Relaxed structures from a DFT study of an adlayer of CO on Si-terminated tetragonal WSi2(112)

They can include metastable forms and reference structures, such as a clean host or a free molecule. Learned potentials proposed many of the starting structures, and made any amorphous part.

A slab (C15O15Si60W24), relaxed in rev-vdW-DF2 with the first 48 atoms held:
114
Lattice="12.8777 0 0 -3.2607 9.6582 0 0 0 25" pbc="T T F"
Si 3.079 3.092 6
Si 9.518 3.092 6
Si -0.154 6.311 6
Si 6.285 6.311 6
Si 3.051 9.531 6
Si 9.49 9.531 6
Si 5.51 2.3 6.67
Si 11.949 2.3 6.67
Si 2.276 5.519 6.67
Si 8.715 5.519 6.67
Si -0.957 8.739 6.67
Si 5.482 8.739 6.67
W 1.479 1.485 7.322
W 7.918 1.485 7.322
W 4.685 4.705 7.322
W 11.124 4.705 7.322
W 1.451 7.924 7.322
W 7.89 7.924 7.322
Si 3.887 0.671 7.973
Si 10.326 0.671 7.973
Si 0.654 3.89 7.973
Si 7.093 3.89 7.973
Si 3.86 7.109 7.973
Si 10.299 7.109 7.973
Si 3.085 3.098 8.643
Si 9.524 3.098 8.643
Si -0.148 6.317 8.643
Si 6.29 6.317 8.643
Si 3.057 9.537 8.643
Si 9.496 9.537 8.643
W 5.493 2.283 9.294
W 11.932 2.283 9.294
W 2.26 5.503 9.294
W 8.699 5.503 9.294
W -0.973 8.722 9.294
W 5.465 8.722 9.294
Si 1.462 1.468 9.946
Si 7.901 1.468 9.946
Si 4.668 4.688 9.946
Si 11.107 4.688 9.946
Si 1.435 7.907 9.946
Si 7.874 7.907 9.946
Si 3.893 0.676 10.616
Si 10.332 0.676 10.616
Si 0.66 3.896 10.616
Si 7.099 3.896 10.616
Si 3.866 7.115 10.616
Si 10.304 7.115 10.616
W 3.045 3.117 11.313
W 9.536 3.108 11.272
W 6.268 6.34 11.302
W 3.07 9.502 11.327
W 9.512 9.511 11.346
W -0.158 6.296 11.369
Si 11.964 2.272 11.947
Si 2.237 5.503 11.948
Si 8.666 5.526 11.879
Si 5.552 2.262 11.995
Si -0.978 8.71 11.992
Si 5.488 8.726 11.999
Si 4.73 4.68 12.61
Si 11.097 4.689 12.609
Si 1.484 7.939 12.62
Si 1.514 1.465 12.668
Si 7.917 1.481 12.684
Si 7.874 7.981 12.672
W 3.919 0.701 13.134
W 10.36 0.737 13.134
W 7.135 3.944 13.15
W 3.864 7.079 13.248
W 10.195 7.069 13.287
W 0.647 3.868 13.438
Si 3.197 3.036 13.828
Si 9.459 3 13.823
Si 6.261 6.217 13.863
Si -0.397 6.497 14.019
Si 3.617 9.428 14.052
Si -2.871 9.452 14.091
Si 8.898 5.167 14.464
Si 11.754 2.437 14.612
Si 2.225 5.711 14.558
C 5.274 0.194 14.894
C 11.808 0.61 14.892
Si 0.144 8.658 14.851
Si 5.079 2.009 15.07
C 6.565 3.326 15.125
C 1.155 3.069 15.2
Si 6.619 9.227 15.241
C 3.496 4.486 15.262
C 10.077 7.217 15.282
C 3.923 7.255 15.252
C -0.197 5.142 15.351
C 6.655 7.306 15.448
C -1.451 9.476 15.605
C 8.126 0.236 15.701
O 1.48 8.924 15.858
O 11.241 0.054 16.1
C 0.98 5.691 16.081
C 11.308 3.348 16.248
O 7.003 3.598 16.238
O -1.229 4.719 16.189
O 1.409 2.796 16.309
O 4.132 4.374 16.277
C 8.65 4.927 16.37
O 3.925 7.298 16.42
O 10.059 7.312 16.445
O 6.954 6.778 16.5
O 7.673 0.855 16.61
O 1.633 0.277 16.686
C 4.444 1.953 16.899
O 10.714 2.913 17.191
O 1.152 5.872 17.256
O 8.899 4.971 17.485
O 4.432 1.911 18.033

A slab (C15O15Si60W24), relaxed in rev-vdW-DF2 with the first 48 atoms held:
114
Lattice="12.8777 0 0 -3.2607 9.6582 0 0 0 25" pbc="T T F"
Si 3.079 3.092 6
Si 9.518 3.092 6
Si -0.154 6.311 6
Si 6.285 6.311 6
Si 3.051 9.531 6
Si 9.49 9.531 6
Si 5.51 2.3 6.67
Si 11.949 2.3 6.67
Si 2.276 5.519 6.67
Si 8.715 5.519 6.67
Si -0.957 8.739 6.67
Si 5.482 8.739 6.67
W 1.479 1.485 7.322
W 7.918 1.485 7.322
W 4.685 4.705 7.322
W 11.124 4.705 7.322
W 1.451 7.924 7.322
W 7.89 7.924 7.322
Si 3.887 0.671 7.973
Si 10.326 0.671 7.973
Si 0.654 3.89 7.973
Si 7.093 3.89 7.973
Si 3.86 7.109 7.973
Si 10.299 7.109 7.973
Si 3.085 3.098 8.643
Si 9.524 3.098 8.643
Si -0.148 6.317 8.643
Si 6.29 6.317 8.643
Si 3.057 9.537 8.643
Si 9.496 9.537 8.643
W 5.493 2.283 9.294
W 11.932 2.283 9.294
W 2.26 5.503 9.294
W 8.699 5.503 9.294
W -0.973 8.722 9.294
W 5.465 8.722 9.294
Si 1.462 1.468 9.946
Si 7.901 1.468 9.946
Si 4.668 4.688 9.946
Si 11.107 4.688 9.946
Si 1.435 7.907 9.946
Si 7.874 7.907 9.946
Si 3.893 0.676 10.616
Si 10.332 0.676 10.616
Si 0.66 3.896 10.616
Si 7.099 3.896 10.616
Si 3.866 7.115 10.616
Si 10.304 7.115 10.616
W 3.051 3.112 11.331
W 9.537 3.11 11.282
W 6.265 6.336 11.307
W 3.076 9.507 11.334
W -0.154 6.299 11.409
W 9.51 9.509 11.352
Si 11.951 2.263 11.926
Si 2.244 5.502 11.91
Si 8.656 5.528 11.87
Si 5.553 2.262 12.002
Si -0.979 8.736 11.962
Si 5.486 8.728 11.975
Si 4.729 4.674 12.617
Si 11.077 4.709 12.594
Si 1.501 7.967 12.634
Si 1.503 1.47 12.668
Si 7.919 1.479 12.673
Si 7.868 7.98 12.669
W 10.344 0.727 13.134
W 3.913 0.71 13.151
W 7.144 3.946 13.171
W 3.856 7.072 13.261
W 10.179 7.087 13.28
W 0.608 3.858 13.438
Si 9.464 2.996 13.837
Si 3.173 3.027 13.87
Si 6.266 6.216 13.863
Si -0.354 6.71 13.984
Si 3.662 9.424 14.082
Si -2.859 9.458 14.108
Si 8.93 5.175 14.454
Si 11.762 2.401 14.553
Si 2.2 5.754 14.557
C 5.309 0.213 14.872
C 11.801 0.59 14.885
C -0.434 5.104 14.922
Si 0.1 8.802 14.962
Si 5.116 2.036 15.051
C 1.157 3.151 15.223
C 6.585 3.366 15.154
C 4.107 7.224 15.232
C 3.408 4.457 15.3
C 10.122 7.219 15.271
Si 6.63 9.223 15.255
C 6.781 7.306 15.416
C 8.142 0.229 15.685
C -1.518 9.542 15.687
O 1.507 8.983 15.898
O 11.23 0.1 16.122
O -0.909 4.895 16.059
O 7.005 3.659 16.265
O 4.03 4.348 16.33
C 1.676 6.385 16.343
O 1.335 2.948 16.364
C 11.437 3.035 16.363
C 8.801 4.89 16.351
O 7.26 6.8 16.414
O 4.193 7.254 16.404
O 10.143 7.292 16.438
O 7.711 0.897 16.582
O 1.48 0.383 16.736
C 4.491 1.961 16.882
O 11.095 2.844 17.443
O 1.265 6.336 17.406
O 9.087 4.852 17.46
O 4.53 1.935 18.019

A slab (C15O15Si60W24), relaxed in rev-vdW-DF2 with the first 48 atoms held:
114
Lattice="12.8777 0 0 -3.2607 9.6582 0 0 0 25" pbc="T T F"
Si 3.079 3.092 6
Si 9.518 3.092 6
Si -0.154 6.311 6
Si 6.285 6.311 6
Si 3.051 9.531 6
Si 9.49 9.531 6
Si 5.51 2.3 6.67
Si 11.949 2.3 6.67
Si 2.276 5.519 6.67
Si 8.715 5.519 6.67
Si -0.957 8.739 6.67
Si 5.482 8.739 6.67
W 1.479 1.485 7.322
W 7.918 1.485 7.322
W 4.685 4.705 7.322
W 11.124 4.705 7.322
W 1.451 7.924 7.322
W 7.89 7.924 7.322
Si 3.887 0.671 7.973
Si 10.326 0.671 7.973
Si 0.654 3.89 7.973
Si 7.093 3.89 7.973
Si 3.86 7.109 7.973
Si 10.299 7.109 7.973
Si 3.085 3.098 8.643
Si 9.524 3.098 8.643
Si -0.148 6.317 8.643
Si 6.29 6.317 8.643
Si 3.057 9.537 8.643
Si 9.496 9.537 8.643
W 5.493 2.283 9.294
W 11.932 2.283 9.294
W 2.26 5.503 9.294
W 8.699 5.503 9.294
W -0.973 8.722 9.294
W 5.465 8.722 9.294
Si 1.462 1.468 9.946
Si 7.901 1.468 9.946
Si 4.668 4.688 9.946
Si 11.107 4.688 9.946
Si 1.435 7.907 9.946
Si 7.874 7.907 9.946
Si 3.893 0.676 10.616
Si 10.332 0.676 10.616
Si 0.66 3.896 10.616
Si 7.099 3.896 10.616
Si 3.866 7.115 10.616
Si 10.304 7.115 10.616
W 3.054 3.117 11.33
W 9.535 3.112 11.268
W 6.262 6.333 11.303
W 3.072 9.509 11.32
W 9.515 9.517 11.337
W -0.15 6.288 11.419
Si 11.943 2.264 11.935
Si 2.246 5.494 11.908
Si 8.648 5.518 11.877
Si 5.556 2.269 11.989
Si -0.97 8.736 11.962
Si 5.469 8.709 11.963
Si 4.745 4.696 12.633
Si 11.067 4.691 12.616
Si 1.512 7.96 12.627
Si 7.873 7.958 12.623
Si 1.508 1.481 12.668
Si 7.92 1.505 12.67
W 10.323 0.713 13.097
W 3.935 0.709 13.15
W 7.123 3.952 13.194
W 3.857 7.053 13.296
W 10.194 7.087 13.254
W 0.598 3.828 13.512
Si 9.466 3.07 13.832
Si 3.166 3.013 13.864
Si -0.359 6.668 13.996
Si -2.862 9.452 14.044
Si 3.669 9.425 14.059
Si 6.26 6.258 14.2
Si 8.768 5.342 14.479
Si 11.697 2.298 14.59
Si 2.201 5.684 14.551
C 11.719 0.441 14.825
C 5.33 0.204 14.894
Si 6.672 8.729 14.916
Si 0.094 8.792 14.941
Si 5.132 2.025 15.045
C -0.534 5.067 14.969
C 6.605 3.312 15.138
C 10.128 7.233 15.246
C 1.106 3.211 15.337
C 3.46 4.44 15.268
C 3.937 7.292 15.259
C 8.326 0.061 15.504
C -1.534 9.571 15.624
O 1.49 8.973 15.893
O 7.95 9.291 15.902
O -1.023 4.86 16.08
O 7.096 3.578 16.241
C 6.348 6.088 16.19
O 4.13 4.364 16.277
C 8.842 4.882 16.306
C 1.604 6.258 16.313
O 8.198 0.793 16.442
C 11.287 2.806 16.414
O 10.157 7.315 16.413
O 3.961 7.397 16.432
O 1.306 3.044 16.477
O 1.452 0.44 16.657
C 4.522 1.969 16.884
O 6.422 6.29 17.317
O 9.084 4.924 17.434
O 1.221 6.242 17.388
O 10.943 2.622 17.488
O 4.605 1.968 18.02

A slab (C16O16Si60W24), relaxed in rev-vdW-DF2 with the first 48 atoms held:
116
Lattice="12.8777 0 0 -3.2607 9.6582 0 0 0 25" pbc="T T F"
Si 3.079 3.092 6
Si 9.518 3.092 6
Si -0.154 6.311 6
Si 6.285 6.311 6
Si 3.051 9.531 6
Si 9.49 9.531 6
Si 5.51 2.3 6.67
Si 11.949 2.3 6.67
Si 2.276 5.519 6.67
Si 8.715 5.519 6.67
Si -0.957 8.739 6.67
Si 5.482 8.739 6.67
W 1.479 1.485 7.322
W 7.918 1.485 7.322
W 4.685 4.705 7.322
W 11.124 4.705 7.322
W 1.451 7.924 7.322
W 7.89 7.924 7.322
Si 3.887 0.671 7.973
Si 10.326 0.671 7.973
Si 0.654 3.89 7.973
Si 7.093 3.89 7.973
Si 3.86 7.109 7.973
Si 10.299 7.109 7.973
Si 3.085 3.098 8.643
Si 9.524 3.098 8.643
Si -0.148 6.317 8.643
Si 6.29 6.317 8.643
Si 3.057 9.537 8.643
Si 9.496 9.537 8.643
W 5.493 2.283 9.294
W 11.932 2.283 9.294
W 2.26 5.503 9.294
W 8.699 5.503 9.294
W -0.973 8.722 9.294
W 5.465 8.722 9.294
Si 1.462 1.468 9.946
Si 7.901 1.468 9.946
Si 4.668 4.688 9.946
Si 11.107 4.688 9.946
Si 1.435 7.907 9.946
Si 7.874 7.907 9.946
Si 3.893 0.676 10.616
Si 10.332 0.676 10.616
Si 0.66 3.896 10.616
Si 7.099 3.896 10.616
Si 3.866 7.115 10.616
Si 10.304 7.115 10.616
W 3.079 3.074 11.261
W 9.502 3.085 11.321
W -0.16 6.326 11.254
W 6.273 6.289 11.332
W 9.471 9.514 11.311
W 3.064 9.543 11.403
Si 5.466 2.277 11.926
Si 11.914 2.299 11.935
Si 2.249 5.467 11.895
Si 8.701 5.502 11.907
Si -0.979 8.724 11.922
Si 5.454 8.706 11.975
Si 11.185 4.718 12.547
Si 1.444 7.963 12.51
Si 1.503 1.526 12.61
Si 4.617 4.697 12.614
Si 7.929 1.544 12.663
Si 7.904 7.912 12.66
W 0.64 3.924 13.181
W 3.849 0.716 13.286
W 10.337 7.119 13.33
W 10.398 0.675 13.364
W 7.082 3.979 13.369
W 3.822 7.029 13.359
Si 9.593 9.537 13.8
Si 6.379 6.407 13.863
Si 6.232 0.286 14.167
Si 2.783 3.014 14.164
Si 9.353 2.815 14.272
Si 1.395 6.091 14.264
Si 5.099 2.74 14.416
Si 9.196 5.169 14.449
Si -0.361 7.917 14.414
Si -0.831 2.507 14.641
Si 5.29 8.96 14.558
Si -0.951 5.446 14.871
C 4.08 5.959 14.99
C 2.993 8.293 15.086
C 9.626 7.579 15.163
C 3.681 0.358 15.264
C 10.637 0.418 15.348
C 0.334 1.147 15.337
C 6.737 4.28 15.342
C 6.214 7.62 15.616
C 6.042 1.682 15.716
O 4.149 5.454 16.042
C -1.066 3.827 16.074
C 2.765 2.863 16.174
C 9.102 3.079 16.231
C 1.57 5.835 16.208
C -0.692 7.233 16.196
O 9.264 7.803 16.249
O 2.686 8.021 16.23
O 0.981 0.933 16.319
O 3.732 0.277 16.431
C 9.218 4.708 16.355
O 10.791 0.334 16.498
O 6.548 4.449 16.481
O 6.458 7.242 16.701
O 6.356 1.563 16.845
O 9.014 2.368 17.183
O -0.844 3.757 17.246
O 2.819 3.095 17.288
O 1.495 5.572 17.318
O 9.398 5.272 17.39
O -0.756 7.397 17.355
C 4.803 9.227 18.036
O 4.64 9.383 19.146

A slab (C16O16Si60W24), relaxed in rev-vdW-DF2 with the first 48 atoms held:
116
Lattice="12.8777 0 0 -3.2607 9.6582 0 0 0 25" pbc="T T F"
Si 3.079 3.092 6
Si 9.518 3.092 6
Si -0.154 6.311 6
Si 6.285 6.311 6
Si 3.051 9.531 6
Si 9.49 9.531 6
Si 5.51 2.3 6.67
Si 11.949 2.3 6.67
Si 2.276 5.519 6.67
Si 8.715 5.519 6.67
Si -0.957 8.739 6.67
Si 5.482 8.739 6.67
W 1.479 1.485 7.322
W 7.918 1.485 7.322
W 4.685 4.705 7.322
W 11.124 4.705 7.322
W 1.451 7.924 7.322
W 7.89 7.924 7.322
Si 3.887 0.671 7.973
Si 10.326 0.671 7.973
Si 0.654 3.89 7.973
Si 7.093 3.89 7.973
Si 3.86 7.109 7.973
Si 10.299 7.109 7.973
Si 3.085 3.098 8.643
Si 9.524 3.098 8.643
Si -0.148 6.317 8.643
Si 6.29 6.317 8.643
Si 3.057 9.537 8.643
Si 9.496 9.537 8.643
W 5.493 2.283 9.294
W 11.932 2.283 9.294
W 2.26 5.503 9.294
W 8.699 5.503 9.294
W -0.973 8.722 9.294
W 5.465 8.722 9.294
Si 1.462 1.468 9.946
Si 7.901 1.468 9.946
Si 4.668 4.688 9.946
Si 11.107 4.688 9.946
Si 1.435 7.907 9.946
Si 7.874 7.907 9.946
Si 3.893 0.676 10.616
Si 10.332 0.676 10.616
Si 0.66 3.896 10.616
Si 7.099 3.896 10.616
Si 3.866 7.115 10.616
Si 10.304 7.115 10.616
W 3.068 3.079 11.285
W 9.507 3.079 11.285
W 3.055 9.548 11.328
W 9.494 9.548 11.328
W -0.162 6.304 11.39
W 6.277 6.305 11.39
Si -0.981 8.732 11.835
Si 5.458 8.732 11.835
Si 5.498 2.31 11.89
Si 11.938 2.31 11.89
Si 2.267 5.479 11.879
Si 8.706 5.479 11.879
Si 1.477 7.962 12.566
Si 7.916 7.961 12.566
Si 1.518 1.536 12.66
Si 7.956 1.536 12.66
Si 4.604 4.637 12.747
Si 11.043 4.638 12.746
W 3.926 0.747 13.316
W 10.365 0.747 13.316
W 0.655 3.864 13.318
W 7.094 3.865 13.317
W 3.815 7.079 13.272
W 10.254 7.079 13.271
Si 6.406 0.012 13.936
Si 12.844 0.011 13.935
Si 0.03 6.465 14.04
Si 6.468 6.466 14.04
Si 2.959 3.122 14.062
Si 9.398 3.123 14.059
Si -0.875 8.725 14.42
Si 5.562 8.726 14.42
Si 2.2 5.665 14.483
Si 8.638 5.665 14.483
Si 5.396 2.462 14.618
Si 11.837 2.46 14.619
C -1.585 6.127 14.925
C 4.854 6.127 14.925
C 2.923 8.124 14.953
C 9.362 8.123 14.953
C 4.137 0.476 15.282
C 10.577 0.476 15.282
C 0.393 4.03 15.313
C 6.832 4.031 15.313
C 0.282 1.359 15.467
C 6.719 1.361 15.468
C 3.92 3.058 15.827
C 10.362 3.059 15.825
O -1.873 5.775 16.071
O 4.566 5.776 16.071
O 2.576 7.858 16.097
O 9.014 7.858 16.097
C -1.072 8.553 16.274
C 5.367 8.553 16.274
O 4.287 0.336 16.438
O 10.726 0.336 16.438
O 1.035 1.287 16.381
O 7.471 1.289 16.382
C 2.561 5.744 16.398
C 8.998 5.745 16.397
O 0.317 4.137 16.475
O 6.755 4.138 16.475
O 3.738 3.123 16.994
O 10.175 3.123 16.991
O -1.195 8.258 17.372
O 5.244 8.258 17.372
O 2.337 5.553 17.511
O 8.775 5.553 17.51

A slab (C16O16Si60W24), relaxed in rev-vdW-DF2 with the first 48 atoms held:
116
Lattice="12.8777 0 0 -3.2607 9.6582 0 0 0 25" pbc="T T F"
Si 3.079 3.092 6
Si 9.518 3.092 6
Si -0.154 6.311 6
Si 6.285 6.311 6
Si 3.051 9.531 6
Si 9.49 9.531 6
Si 5.51 2.3 6.67
Si 11.949 2.3 6.67
Si 2.276 5.519 6.67
Si 8.715 5.519 6.67
Si -0.957 8.739 6.67
Si 5.482 8.739 6.67
W 1.479 1.485 7.322
W 7.918 1.485 7.322
W 4.685 4.705 7.322
W 11.124 4.705 7.322
W 1.451 7.924 7.322
W 7.89 7.924 7.322
Si 3.887 0.671 7.973
Si 10.326 0.671 7.973
Si 0.654 3.89 7.973
Si 7.093 3.89 7.973
Si 3.86 7.109 7.973
Si 10.299 7.109 7.973
Si 3.085 3.098 8.643
Si 9.524 3.098 8.643
Si -0.148 6.317 8.643
Si 6.29 6.317 8.643
Si 3.057 9.537 8.643
Si 9.496 9.537 8.643
W 5.493 2.283 9.294
W 11.932 2.283 9.294
W 2.26 5.503 9.294
W 8.699 5.503 9.294
W -0.973 8.722 9.294
W 5.465 8.722 9.294
Si 1.462 1.468 9.946
Si 7.901 1.468 9.946
Si 4.668 4.688 9.946
Si 11.107 4.688 9.946
Si 1.435 7.907 9.946
Si 7.874 7.907 9.946
Si 3.893 0.676 10.616
Si 10.332 0.676 10.616
Si 0.66 3.896 10.616
Si 7.099 3.896 10.616
Si 3.866 7.115 10.616
Si 10.304 7.115 10.616
W 9.501 3.085 11.284
W -0.16 6.299 11.264
W 6.263 6.277 11.26
W 3.048 9.529 11.348
W 9.472 9.541 11.296
W 3.074 3.092 11.359
Si 5.509 2.284 11.864
Si 8.678 5.506 11.903
Si -1.002 8.706 11.901
Si 5.495 8.709 11.907
Si 11.915 2.304 11.958
Si 2.231 5.499 11.953
Si 7.947 1.496 12.601
Si 11.215 4.72 12.597
Si 1.458 7.886 12.572
Si 1.497 1.487 12.655
Si 4.737 4.764 12.653
Si 7.762 7.78 12.836
W 3.879 0.617 13.329
W 10.393 0.679 13.317
W 3.894 7.184 13.29
W 10.26 7.166 13.267
W 0.703 3.908 13.419
W 7.161 3.881 13.372
Si 9.598 9.564 13.787
Si 6.267 0.002 13.93
Si 3.304 3.18 13.908
Si 6.238 6.231 14.066
Si 9.285 2.682 14.336
Si -0.421 8.004 14.334
Si 9.525 5.006 14.38
Si 5.523 2.35 14.498
Si 2.105 5.764 14.588
Si 5.603 8.596 14.588
Si 11.847 2.432 14.725
Si -0.54 5.647 14.879
C 9.41 7.46 15.055
C 3.314 0.849 15.219
C 3.399 7.508 15.225
C 10.537 0.189 15.277
C 7.722 0.267 15.338
C 1.131 3.423 15.327
C 7.266 4.26 15.359
C 3.491 4.71 15.373
C 0.094 1.008 15.472
C 6.133 7.13 15.842
C 10.669 5.299 15.958
C 10.24 2.713 16.1
O 8.951 7.592 16.122
O 7.776 1.052 16.246
C 0.874 5.989 16.208
C -0.87 8.155 16.202
O 4.262 4.681 16.275
O 10.616 0.058 16.439
O 3.129 1.033 16.36
C 5.52 2.259 16.36
O 3.227 7.73 16.37
O 0.491 0.65 16.531
O 1.365 3.26 16.463
O 7.363 4.417 16.51
O 6.263 6.992 17.008
O 10.569 5.503 17.127
O 10.148 2.759 17.268
O 1.075 6.265 17.341
O -1.005 8.084 17.333
O 5.486 2.263 17.503
C 8.958 7.585 19.313
O 8.315 6.685 19.562

A slab (C16O16Si60W24), relaxed in rev-vdW-DF2 with the first 48 atoms held:
116
Lattice="12.8777 0 0 -3.2607 9.6582 0 0 0 25" pbc="T T F"
Si 3.079 3.092 6
Si 9.518 3.092 6
Si -0.154 6.311 6
Si 6.285 6.311 6
Si 3.051 9.531 6
Si 9.49 9.531 6
Si 5.51 2.3 6.67
Si 11.949 2.3 6.67
Si 2.276 5.519 6.67
Si 8.715 5.519 6.67
Si -0.957 8.739 6.67
Si 5.482 8.739 6.67
W 1.479 1.485 7.322
W 7.918 1.485 7.322
W 4.685 4.705 7.322
W 11.124 4.705 7.322
W 1.451 7.924 7.322
W 7.89 7.924 7.322
Si 3.887 0.671 7.973
Si 10.326 0.671 7.973
Si 0.654 3.89 7.973
Si 7.093 3.89 7.973
Si 3.86 7.109 7.973
Si 10.299 7.109 7.973
Si 3.085 3.098 8.643
Si 9.524 3.098 8.643
Si -0.148 6.317 8.643
Si 6.29 6.317 8.643
Si 3.057 9.537 8.643
Si 9.496 9.537 8.643
W 5.493 2.283 9.294
W 11.932 2.283 9.294
W 2.26 5.503 9.294
W 8.699 5.503 9.294
W -0.973 8.722 9.294
W 5.465 8.722 9.294
Si 1.462 1.468 9.946
Si 7.901 1.468 9.946
Si 4.668 4.688 9.946
Si 11.107 4.688 9.946
Si 1.435 7.907 9.946
Si 7.874 7.907 9.946
Si 3.893 0.676 10.616
Si 10.332 0.676 10.616
Si 0.66 3.896 10.616
Si 7.099 3.896 10.616
Si 3.866 7.115 10.616
Si 10.304 7.115 10.616
W 3.093 3.06 11.289
W 9.498 3.098 11.323
W -0.163 6.328 11.336
W 6.262 6.315 11.325
W 3.037 9.526 11.323
W 9.484 9.513 11.258
Si 5.5 2.269 11.899
Si 2.255 5.468 11.871
Si 11.921 2.29 11.982
Si 8.676 5.509 12.022
Si -0.963 8.748 11.953
Si 5.466 8.714 12.044
Si 1.476 1.526 12.647
Si 4.662 4.702 12.606
Si 11.076 4.769 12.566
Si 1.446 7.942 12.624
Si 7.884 7.937 12.64
Si 7.929 1.502 12.661
W 10.355 0.682 13.239
W 0.642 3.918 13.201
W 10.28 7.183 13.212
W 7.084 3.882 13.292
W 3.827 7.072 13.265
W 3.953 0.644 13.415
Si 9.529 9.554 13.726
Si 3.097 9.486 13.826
Si 9.566 3.027 13.887
Si 6.234 6.206 13.86
Si 0.108 6.278 13.874
Si 2.73 2.927 14.317
Si 5.092 2.774 14.437
Si 2.332 5.417 14.462
Si -1.222 9.046 14.72
Si -1.394 4.252 14.902
C 9.327 6.743 14.908
C -1.013 7.218 14.966
C -0.078 2.924 15.115
Si 11.732 1.391 15.227
C 7.655 4.028 15.218
C 3.68 7.457 15.22
Si 6.035 9.179 15.164
C 4.277 0.129 15.335
C 7.546 0.415 15.306
C 6.272 7.236 15.516
O 8.934 6.541 15.979
C 2.105 2.729 16.137
O 7.216 1.198 16.17
O 0.754 2.959 16.309
C 1.897 5.609 16.262
O -1.202 6.76 16.294
C 5.205 2.903 16.377
O 7.92 4.079 16.352
O 3.526 7.609 16.376
O 1.232 9.469 16.439
C 12.518 0.105 16.483
C -1.383 5.416 16.48
C -2.04 9.519 16.528
O 6.212 6.659 16.574
C 10.56 2.315 16.795
O 2.806 2.542 17.11
O 8.574 9.037 17.19
C 6.15 9.351 17.161
O 5.483 3.258 17.421
O 1.648 5.628 17.384
O -1.455 4.947 17.584
O -1.471 9.519 17.578
O 10.245 2.261 17.893
O 5.84 9.082 18.22

A slab (C18O18Si60W24), relaxed in rev-vdW-DF2 with the first 48 atoms held:
120
Lattice="12.8777 0 0 -3.2607 9.6582 0 0 0 25" pbc="T T F"
Si 3.079 3.092 6
Si 9.518 3.092 6
Si -0.154 6.311 6
Si 6.285 6.311 6
Si 3.051 9.531 6
Si 9.49 9.531 6
Si 5.51 2.3 6.67
Si 11.949 2.3 6.67
Si 2.276 5.519 6.67
Si 8.715 5.519 6.67
Si -0.957 8.739 6.67
Si 5.482 8.739 6.67
W 1.479 1.485 7.322
W 7.918 1.485 7.322
W 4.685 4.705 7.322
W 11.124 4.705 7.322
W 1.451 7.924 7.322
W 7.89 7.924 7.322
Si 3.887 0.671 7.973
Si 10.326 0.671 7.973
Si 0.654 3.89 7.973
Si 7.093 3.89 7.973
Si 3.86 7.109 7.973
Si 10.299 7.109 7.973
Si 3.085 3.098 8.643
Si 9.524 3.098 8.643
Si -0.148 6.317 8.643
Si 6.29 6.317 8.643
Si 3.057 9.537 8.643
Si 9.496 9.537 8.643
W 5.493 2.283 9.294
W 11.932 2.283 9.294
W 2.26 5.503 9.294
W 8.699 5.503 9.294
W -0.973 8.722 9.294
W 5.465 8.722 9.294
Si 1.462 1.468 9.946
Si 7.901 1.468 9.946
Si 4.668 4.688 9.946
Si 11.107 4.688 9.946
Si 1.435 7.907 9.946
Si 7.874 7.907 9.946
Si 3.893 0.676 10.616
Si 10.332 0.676 10.616
Si 0.66 3.896 10.616
Si 7.099 3.896 10.616
Si 3.866 7.115 10.616
Si 10.304 7.115 10.616
W 9.509 3.102 11.324
W -0.163 6.321 11.324
W 3.042 9.54 11.323
W 3.084 3.088 11.35
W 6.29 6.308 11.35
W 9.495 9.527 11.35
Si 5.513 2.28 11.892
Si 11.918 2.287 11.856
Si 2.246 5.507 11.857
Si 8.719 5.499 11.893
Si -0.953 8.718 11.892
Si 5.451 8.726 11.857
Si 1.486 1.517 12.607
Si 7.91 1.511 12.634
Si 4.691 4.736 12.607
Si 11.116 4.731 12.634
Si 1.444 7.95 12.634
Si 7.897 7.956 12.607
W 10.268 0.631 13.312
W 3.907 0.689 13.288
W 0.596 3.85 13.313
W 7.113 3.909 13.289
W 3.802 7.07 13.313
W 10.318 7.129 13.289
Si 12.856 0.03 14.027
Si 6.336 0.068 14.016
Si 3.184 3.25 14.028
Si 9.542 3.288 14.017
Si -0.131 6.508 14.017
Si 6.389 6.469 14.028
Si 11.891 2.357 14.445
Si 2.219 5.575 14.445
Si 5.426 8.795 14.445
Si 5.386 2.525 14.505
Si 8.591 5.745 14.506
Si -1.081 8.965 14.505
C 9.398 1.666 15.033
C 1.616 2.918 14.999
C -0.273 4.885 15.033
C 4.822 6.138 15
C 2.933 8.104 15.034
C 8.028 9.358 14.999
C 3.644 0.828 15.281
C 6.851 4.046 15.282
C 10.055 7.267 15.282
C 6.219 1.373 15.771
C 9.426 4.593 15.77
C -0.247 7.813 15.771
O 1.334 2.531 16.122
O 4.54 5.752 16.123
O 7.747 8.973 16.123
O 9.117 1.464 16.189
O -0.554 4.684 16.189
O 2.653 7.904 16.189
C 12.075 2.266 16.349
C 5.61 8.706 16.35
O 3.575 0.954 16.446
O 6.781 4.17 16.447
C 2.403 5.485 16.35
O 9.987 7.393 16.447
O 6.451 1.094 16.882
O 9.658 4.314 16.881
O -0.013 7.535 16.882
O 11.812 1.963 17.424
O 2.14 5.182 17.425
O 5.347 8.403 17.425
C 1.386 0.17 18.337
C 4.578 3.362 18.336
C 7.766 6.558 18.31
O 1.761 0.586 19.322
O 4.943 3.712 19.35
O 8.103 6.837 19.356
